Relaxed surfaces of HfTi2Mo3C6 (P63/mcm)

Miller indices refer to the conventional cell with roughly a = 5.3 Å, c = 10.4 Å. A slab's termination, or an adsorbate's site, needn't be the most stable one. Unless it was free, the lattice is the bulk crystal's, which may come from another functional.

A (11-20) slab (48 C, 8 Hf, 24 Mo and 16 Ti atoms), relaxed in r2SCAN:
96
Lattice="9.1568 0 0 0 10.3781 0 0 0 26.4624" pbc="T T F"
Mo 0 7.784 7.748
Mo 3.084 7.784 7.753
Mo 6.073 7.784 7.753
C 1.574 6.475 8.364
C 4.578 6.461 8.44
C 7.583 6.475 8.364
C 1.574 9.093 8.364
C 4.578 9.106 8.44
C 7.583 9.093 8.364
Hf 0 0.013 9.26
Hf 0 5.176 9.26
Ti 3.075 5.237 9.355
Ti 6.082 5.237 9.355
Ti 3.075 10.33 9.355
Ti 6.082 10.33 9.355
C 1.571 1.299 10.123
C 4.578 1.287 10.056
C 7.586 1.299 10.123
C 1.571 3.89 10.123
C 4.578 3.902 10.056
C 7.586 3.89 10.123
Mo 1.489 7.784 10.194
Mo 4.578 7.784 10.199
Mo 7.668 7.784 10.194
Mo 3.064 2.595 10.946
Mo 6.092 2.595 10.946
Mo 0 2.595 10.953
C 0 6.454 11.045
C 3.006 6.493 11.024
C 6.151 6.493 11.024
C 0 9.113 11.045
C 3.006 9.074 11.024
C 6.151 9.074 11.024
Ti 1.525 0.033 11.912
Hf 4.578 0.01 11.941
Ti 7.632 0.033 11.912
Ti 1.525 5.156 11.912
Hf 4.578 5.179 11.941
Ti 7.632 5.156 11.912
C 0 1.306 12.723
C 0 3.883 12.723
C 3.018 1.312 12.789
C 6.139 1.312 12.789
C 3.018 3.877 12.789
C 6.139 3.877 12.789
Mo 0 7.784 12.808
Mo 3.061 7.784 12.823
Mo 6.096 7.784 12.823
Mo 1.517 2.595 13.64
Mo 7.639 2.595 13.64
Mo 4.578 2.595 13.654
C 1.56 6.501 13.673
C 4.578 6.495 13.74
C 7.597 6.501 13.673
C 1.56 9.066 13.673
C 4.578 9.072 13.74
C 7.597 9.066 13.673
Hf 0 5.199 14.521
Hf 0 10.368 14.521
Ti 3.054 5.222 14.551
Ti 6.103 5.222 14.551
Ti 3.054 10.345 14.551
Ti 6.103 10.345 14.551
C 1.572 1.304 15.438
C 4.578 1.265 15.417
C 7.584 1.304 15.438
C 1.572 3.885 15.438
C 4.578 3.924 15.417
C 7.584 3.885 15.438
Mo 1.514 7.784 15.517
Mo 4.578 7.784 15.509
Mo 7.643 7.784 15.517
Mo 0 2.595 16.263
Mo 3.09 2.595 16.269
Mo 6.067 2.595 16.269
C 3.008 6.488 16.339
C 6.149 6.488 16.339
C 3.008 9.08 16.339
C 6.149 9.08 16.339
C 0 6.476 16.406
C 0 9.092 16.406
Ti 1.503 0.048 17.108
Ti 7.653 0.048 17.108
Ti 1.503 5.141 17.108
Ti 7.653 5.141 17.108
Hf 4.578 5.202 17.203
Hf 4.578 10.365 17.203
C 0 1.272 18.022
C 0 3.917 18.022
C 3.005 1.286 18.098
C 6.152 1.286 18.098
C 3.005 3.904 18.098
C 6.152 3.904 18.098
Mo 1.494 2.595 18.71
Mo 4.578 2.595 18.715
Mo 7.663 2.595 18.71

A (11-22) slab (60 C, 10 Hf, 30 Mo and 20 Ti atoms), relaxed in r2SCAN:
120
Lattice="9.1568 0 0 0 11.6471 0 0 0 27.2143" pbc="T T F"
C 1.726 8.265 7.64
C 7.431 8.265 7.64
C 0 0.238 8.26
C 2.995 5.022 8.599
C 6.162 5.022 8.599
Mo 1.533 6.644 8.613
Mo 7.624 6.644 8.613
Hf 0 9.444 8.605
C 0 4.976 8.655
Mo 4.578 6.443 8.689
C 0 1.628 8.773
Hf 4.578 3.455 8.871
Ti 1.525 3.561 8.927
Ti 7.632 3.561 8.927
Ti 2.993 9.187 8.956
Ti 6.164 9.187 8.956
C 3.065 1.834 9.085
C 6.092 1.834 9.085
Mo 1.663 0.389 9.465
Mo 4.578 0.434 9.483
Mo 7.494 0.389 9.465
C 0 7.329 9.912
C 3.006 7.318 9.915
C 6.151 7.318 9.915
C 1.557 9.995 10.2
C 4.578 10.035 10.158
C 7.6 9.995 10.2
Mo 0 5.31 10.881
Mo 3.064 5.334 10.879
Mo 6.093 5.334 10.879
C 1.552 3.798 11.009
C 4.578 3.774 11.039
C 7.605 3.798 11.009
Hf 0 2.202 11.233
Ti 1.491 8.07 11.229
Ti 7.665 8.07 11.229
Ti 3.044 2.299 11.286
Ti 6.113 2.299 11.286
Hf 4.578 8.069 11.268
C 4.578 0.711 11.428
C 1.578 0.666 11.489
C 7.579 0.666 11.489
Mo 0 10.735 11.641
Mo 3.053 10.741 11.65
Mo 6.104 10.741 11.65
C 1.564 6.091 12.22
C 7.593 6.091 12.22
C 4.578 6.072 12.285
C 0 8.841 12.598
C 3.009 8.807 12.66
C 6.148 8.807 12.66
Mo 1.512 4.133 13.202
Mo 4.578 4.136 13.201
Mo 7.645 4.133 13.202
C 0 2.564 13.416
C 3.016 2.604 13.4
C 6.14 2.604 13.4
Ti 1.526 1.024 13.607
Hf 4.578 1.024 13.607
Ti 7.631 1.024 13.607
Hf 0 6.848 13.607
Ti 3.04 6.848 13.607
Ti 6.116 6.848 13.607
C 0 11.132 13.798
C 3.016 11.092 13.815
C 6.14 11.092 13.815
Mo 1.512 9.562 14.012
Mo 4.578 9.56 14.013
Mo 7.645 9.562 14.012
C 0 4.854 14.617
C 3.009 4.889 14.554
C 6.148 4.889 14.554
C 4.578 7.624 14.93
C 1.564 7.605 14.995
C 7.593 7.605 14.995
Mo 0 2.961 15.573
Mo 3.053 2.955 15.565
Mo 6.104 2.955 15.565
C 1.578 1.383 15.726
C 7.579 1.383 15.726
C 4.578 1.337 15.786
Hf 4.578 5.627 15.946
Ti 3.044 11.396 15.929
Ti 6.113 11.396 15.929
Ti 1.491 5.626 15.985
Ti 7.665 5.626 15.985
Hf 0 11.493 15.981
C 1.552 9.898 16.205
C 4.578 9.921 16.176
C 7.605 9.898 16.205
Mo 0 8.385 16.333
Mo 3.064 8.361 16.335
Mo 6.093 8.361 16.335
C 1.557 3.701 17.015
C 7.6 3.701 17.015
C 4.578 3.66 17.056
C 0 6.366 17.302
C 3.006 6.377 17.299
C 6.151 6.377 17.299
Mo 4.578 1.615 17.732
Mo 1.663 1.66 17.749
Mo 7.494 1.66 17.749
C 3.065 0.215 18.129
C 6.092 0.215 18.129
Ti 2.993 4.509 18.259
Ti 6.164 4.509 18.259
Ti 1.525 10.134 18.287
Ti 7.632 10.134 18.287
Hf 4.578 10.24 18.343
C 0 0.42 18.441
Mo 4.578 7.252 18.525
Hf 0 4.251 18.609
Mo 1.533 7.051 18.601
Mo 7.624 7.051 18.601
C 0 8.72 18.559
C 2.995 8.673 18.615
C 6.162 8.673 18.615
C 0 1.81 18.954
C 1.726 5.431 19.575
C 7.431 5.431 19.575

A (11-21) slab (48 C, 8 Hf, 24 Mo and 16 Ti atoms), relaxed in r2SCAN with the first 44 atoms held:
96
Lattice="9.1568 0 0 4.5784 10.7095 0 0 0 26.2328" pbc="T T F"
Mo 1.519 1.426 11.048
Mo 4.578 1.429 11.037
Mo 7.638 1.426 11.048
Hf 4.578 9.405 11.258
Ti 7.631 9.405 11.258
Ti 10.683 9.405 11.258
Mo 3.059 6.674 11.467
Mo 6.098 6.674 11.467
Mo 9.157 6.671 11.479
C 4.578 5.197 12.047
C 7.595 5.212 11.987
C 10.718 5.212 11.987
C 9.157 10.463 12.394
Ti 3.052 3.724 12.539
Ti 6.105 3.724 12.539
Hf 9.157 3.724 12.539
C 6.14 10.448 12.454
C 12.174 10.448 12.454
C 7.595 7.709 12.623
C 10.718 7.709 12.623
C 4.578 7.693 12.683
C 4.578 2.25 13.03
C 1.562 2.235 13.09
C 7.595 2.235 13.09
Mo 3.059 0.773 13.61
Mo 6.098 0.773 13.61
Mo 9.157 0.776 13.598
Ti 6.105 8.752 13.819
Hf 9.157 8.752 13.819
Ti 12.209 8.752 13.819
Mo 4.578 6.018 14.04
Mo 7.638 6.021 14.029
Mo 10.676 6.021 14.029
C 3.017 4.56 14.549
C 6.14 4.56 14.549
C 9.157 4.545 14.608
C 4.578 9.811 14.956
C 7.595 9.796 15.016
C 10.718 9.796 15.016
Ti 1.526 3.071 15.1
Hf 4.578 3.071 15.1
Ti 7.631 3.071 15.1
C 3.017 7.056 15.185
C 6.14 7.056 15.185
C 7.386 8.791 7.722
C 10.928 8.791 7.722
Hf 9.157 9.935 8.587
Ti 6.17 10.029 8.856
Ti 12.143 10.029 8.856
Mo 7.616 7.39 9.012
Mo 10.697 7.39 9.012
Mo 4.578 7.244 9.084
C 9.157 5.807 9.405
C 3.019 5.862 9.365
C 6.138 5.862 9.365
C 3.034 0.355 9.832
C 6.123 0.355 9.832
C 9.157 0.407 9.778
Hf 4.578 4.371 9.993
Ti 7.667 4.445 10.031
Ti 10.647 4.445 10.031
C 6.139 8.367 10.123
C 9.157 8.385 10.117
C 12.175 8.367 10.123
C 3.014 2.892 10.536
C 6.143 2.892 10.536
C 9.157 2.92 10.456
C 9.157 7.075 15.31
C 9.157 1.636 15.641
C 2.998 1.603 15.668
C 6.159 1.603 15.668
Mo 1.486 0.136 16.145
Mo 7.671 0.136 16.145
Mo 4.578 0.16 16.149
Mo 2.904 5.298 16.438
Mo 6.253 5.298 16.438
Mo 9.157 5.28 16.434
Ti 7.639 8.187 16.389
Ti 10.675 8.187 16.389
Hf 4.578 7.887 16.587
C 7.641 3.965 17.129
C 10.673 3.965 17.129
C 4.578 4.191 17.427
C 4.578 5.673 17.542
C 9.157 9.159 17.521
Ti 3.06 2.419 17.607
Ti 6.096 2.419 17.607
C 6.14 9.145 17.6
C 12.173 9.145 17.6
Hf 9.157 2.454 17.681
C 4.578 1.04 18.175
C 1.596 1.007 18.26
C 7.561 1.007 18.26
Mo 4.578 10.276 18.494
Mo 7.664 10.289 18.506
Mo 10.65 10.289 18.506

A (10-12) slab (36 C, 6 Hf, 18 Mo and 12 Ti atoms), relaxed in r2SCAN with the first 28 atoms held:
72
Lattice="5.2867 0 0 0 13.8403 0 0 0 25.0194" pbc="T T F"
Ti 0 1.872 10.653
Ti 2.643 8.792 10.653
C 1.803 6.802 10.933
C 0.84 13.722 10.933
Mo 0.877 4.831 11.22
Mo 1.766 11.752 11.22
C 1.742 2.875 11.491
C 0.902 9.795 11.491
Hf 2.643 0.862 11.798
Hf 0 7.782 11.798
C 4.385 5.769 12.104
C 3.545 12.689 12.104
Mo 3.52 3.813 12.375
Mo 4.41 10.733 12.375
C 4.447 1.842 12.662
C 3.483 8.762 12.662
Ti 2.643 6.772 12.942
Ti 0 13.692 12.942
C 1.742 4.806 13.195
C 0.902 11.727 13.195
Mo 0.889 2.807 13.514
Mo 1.754 9.728 13.514
C 1.742 0.808 13.833
C 0.902 7.729 13.833
Ti 0 5.763 14.086
Ti 2.643 12.683 14.086
C 4.447 3.773 14.366
C 3.483 10.693 14.366
C 3.551 2.636 7.561
C 4.379 9.556 7.561
Mo 4.36 1.021 7.99
Mo 3.57 7.942 7.99
C 4.496 6.036 8.082
C 3.434 12.956 8.082
Hf 5.22 3.959 8.315
Hf 2.71 10.879 8.315
C 0.817 1.776 8.618
C 1.826 8.697 8.618
Mo 0.876 6.795 9.037
Mo 1.767 13.716 9.037
C 1.752 4.871 9.186
C 0.892 11.791 9.186
Ti 2.613 2.915 9.426
Ti 0.03 9.835 9.426
C 3.538 0.934 9.814
C 4.392 7.854 9.814
Mo 3.502 5.797 10.066
Mo 4.428 12.717 10.066
C 4.384 3.843 10.332
C 3.546 10.763 10.332
Mo 3.53 1.789 14.664
Mo 4.4 8.709 14.664
C 3.534 6.759 14.912
C 4.396 13.679 14.912
Hf 2.605 4.766 15.264
Hf 0.038 11.686 15.264
C 1.796 2.723 15.621
C 0.847 9.643 15.621
Mo 0.915 0.787 15.759
Mo 1.728 7.707 15.759
C 0.785 5.798 16.114
C 1.858 12.718 16.114
Ti 5.277 3.723 16.255
Ti 2.653 10.644 16.255
C 4.473 1.708 16.727
C 3.457 8.628 16.727
Mo 4.377 6.557 16.759
Mo 3.553 13.477 16.759
C 3.686 4.598 17.25
C 4.244 11.518 17.25
Ti 2.92 2.711 17.382
Ti 5.01 9.631 17.382
